Relaxed structures: FrKAu4P2

In FrKAu4P2, one Au atom in 16 was replaced by Mg, Cu or Cd. All runs used one cell of 32 atoms, in which the atoms and the lattice relaxed.

FrKAu4P2 (I-4m2), relaxed in r2SCAN:
{"group": "I-4m2", "cell": {"a": 6.077, "c": 14.19}, "sites": [["Au", "8i", 0, 0.2466, 0.6269], ["Fr", "2a", 0, 0, 0], ["K", "2c", 0, 0.5, 0.25], ["P", "2b", 0, 0, 0.5], ["P", "2d", 0, 0.5, 0.75]]}

FrKAu4P2 (I-4m2), relaxed in PBEsol:
{"group": "I-4m2", "cell": {"a": 5.924, "c": 14.368}, "sites": [["Au", "8i", 0, 0.2475, 0.6265], ["Fr", "2a", 0, 0, 0], ["K", "2c", 0, 0.5, 0.25], ["P", "2b", 0, 0, 0.5], ["P", "2d", 0, 0.5, 0.75]]}

Cu substituting for Au in FrKAu4P2 (I-4m2), 1 in 16, relaxed in r2SCAN:
32
Lattice="6.1636 5.9585 0.1045 -6.1636 5.9585 0.1045 0 -5.6985 13.9589" pbc="T T T"
P 3.082 8.548 0.253
Au 1.584 3.055 1.802
Au -1.549 2.938 1.879
Au -1.584 9.013 1.907
Au 1.549 8.896 1.984
K 3.082 5.994 3.4
P 0.048 3.142 3.552
K -3.082 6.028 3.573
P -0.048 9.1 3.656
Au -0.019 -1.333 5.241
Au -0.001 1.605 5.309
Au 0.019 4.626 5.345
Au 0.001 7.564 5.413
Fr 3.082 3.151 6.988
P -0.039 0.091 7.108
Fr -3.082 3.125 7.108
P 0.039 6.05 7.212
Au 1.511 0.257 8.844
Au -1.554 0.092 8.894
Au -1.511 6.215 8.949
Au 1.554 6.05 8.999
K -0.13 -2.793 10.356
P 3.082 0.537 10.538
K 0.13 3.166 10.46
P -3.082 0.085 10.664
Au -3.082 -1.59 12.292
Au 3.082 -1.037 12.283
Au -3.082 1.733 12.304
Cu 3.082 1.687 12.375
P 3.082 -2.68 13.952
Fr -6.085 0.241 14.002
Fr -0.079 0.241 14.002

Cu substituting for Au in FrKAu4P2 (I-4m2), 1 in 16, relaxed in PBEsol:
32
Lattice="5.9362 5.8255 0.0503 -5.9362 5.8255 0.0503 0 -5.7037 14.2743" pbc="T T T"
P 2.968 8.455 0.092
Au -1.503 2.869 1.844
Au 1.505 2.957 1.81
Au 1.503 8.695 1.895
Au -1.505 8.782 1.86
K 2.968 5.848 3.533
P 0.016 2.988 3.59
K -2.968 5.843 3.615
P -0.016 8.813 3.64
Au -0.001 -1.382 5.349
Au -0.005 1.503 5.379
Au 0.001 4.443 5.4
Au 0.005 7.329 5.43
P -0.017 0.04 7.206
Fr -2.968 2.987 7.208
Fr 2.968 2.999 7.151
P 0.017 5.865 7.257
Au -1.485 0.036 9.024
Au 1.468 0.147 9
Au -1.468 5.972 9.05
Au 1.485 5.861 9.075
K -0.024 -2.815 10.659
K 0.024 3.011 10.71
P -2.968 0.02 10.821
P 2.968 0.351 10.759
Au -2.968 -1.597 12.49
Au 2.968 -1.173 12.526
Au -2.968 1.598 12.513
Cu 2.968 1.543 12.564
P 2.968 -2.74 14.258
Fr -5.87 0.103 14.282
Fr -0.066 0.103 14.282

Cd substituting for Au in FrKAu4P2 (I-4m2), 1 in 16, relaxed in r2SCAN:
32
Lattice="6.2165 5.9627 -0.0686 -6.2165 5.9627 -0.0686 0 -6.1345 14.279" pbc="T T T"
P -3.108 2.991 0.044
P 3.108 3.018 0.024
Fr -6.11 5.907 0.028
Fr -0.106 5.907 0.028
Au -1.584 8.939 1.73
Au -1.584 2.95 1.83
Au 1.584 2.977 1.798
Au 1.584 8.913 1.761
K 3.108 5.84 3.421
P -0.016 8.903 3.445
P 0.016 2.94 3.513
K -3.108 6.001 3.512
Au -0.013 7.414 5.235
Au -0.052 -1.491 5.341
Au 0.013 1.451 5.304
Au 0.052 4.472 5.273
Fr -3.108 2.889 6.861
P -0.058 0.006 7.149
P 0.058 5.969 7.081
Fr 3.108 2.9 7.17
Au -1.497 5.802 8.804
Au 1.497 -0.16 8.873
Au -1.562 -0.068 8.938
Au 1.562 5.894 8.87
K -0.387 2.927 10.415
K 0.387 -3.035 10.484
P 3.108 -0.364 10.538
P -3.108 -0.193 10.68
Cd 3.108 1.346 12.286
Au -3.108 -1.769 12.393
Au 3.108 -1.638 12.501
Au -3.108 1.323 12.45

Cd substituting for Au in FrKAu4P2 (I-4m2), 1 in 16, relaxed in PBEsol:
32
Lattice="5.9741 5.8411 -0.053 -5.9741 5.8411 -0.053 0 -5.9695 14.5014" pbc="T T T"
P -2.987 2.97 0.031
P 2.987 2.953 0.004
Fr -5.878 5.797 0.05
Fr -0.096 5.797 0.05
Au -1.512 2.901 1.846
Au 1.513 2.913 1.817
Au 1.512 8.743 1.793
Au -1.513 8.755 1.764
P -0.016 8.713 3.533
P 0.016 2.871 3.586
K -2.987 5.841 3.611
K 2.987 5.774 3.553
Au -0.003 7.254 5.337
Au -0.029 -1.481 5.423
Au 0.003 1.412 5.39
Au 0.029 4.36 5.37
Fr -2.987 2.843 7.092
P -0.042 -0.013 7.241
Fr 2.987 2.859 7.233
P 0.042 5.828 7.188
Au 1.458 -0.112 9.013
Au -1.458 5.729 8.96
Au 1.493 5.781 9.017
Au -1.493 -0.06 9.07
K -0.257 2.921 10.642
K 0.257 -2.92 10.695
P 2.987 -0.277 10.749
P -2.987 -0.135 10.848
Cd 2.987 1.362 12.54
Au -2.987 -1.648 12.604
Au -2.987 1.343 12.641
Au 2.987 -1.57 12.685
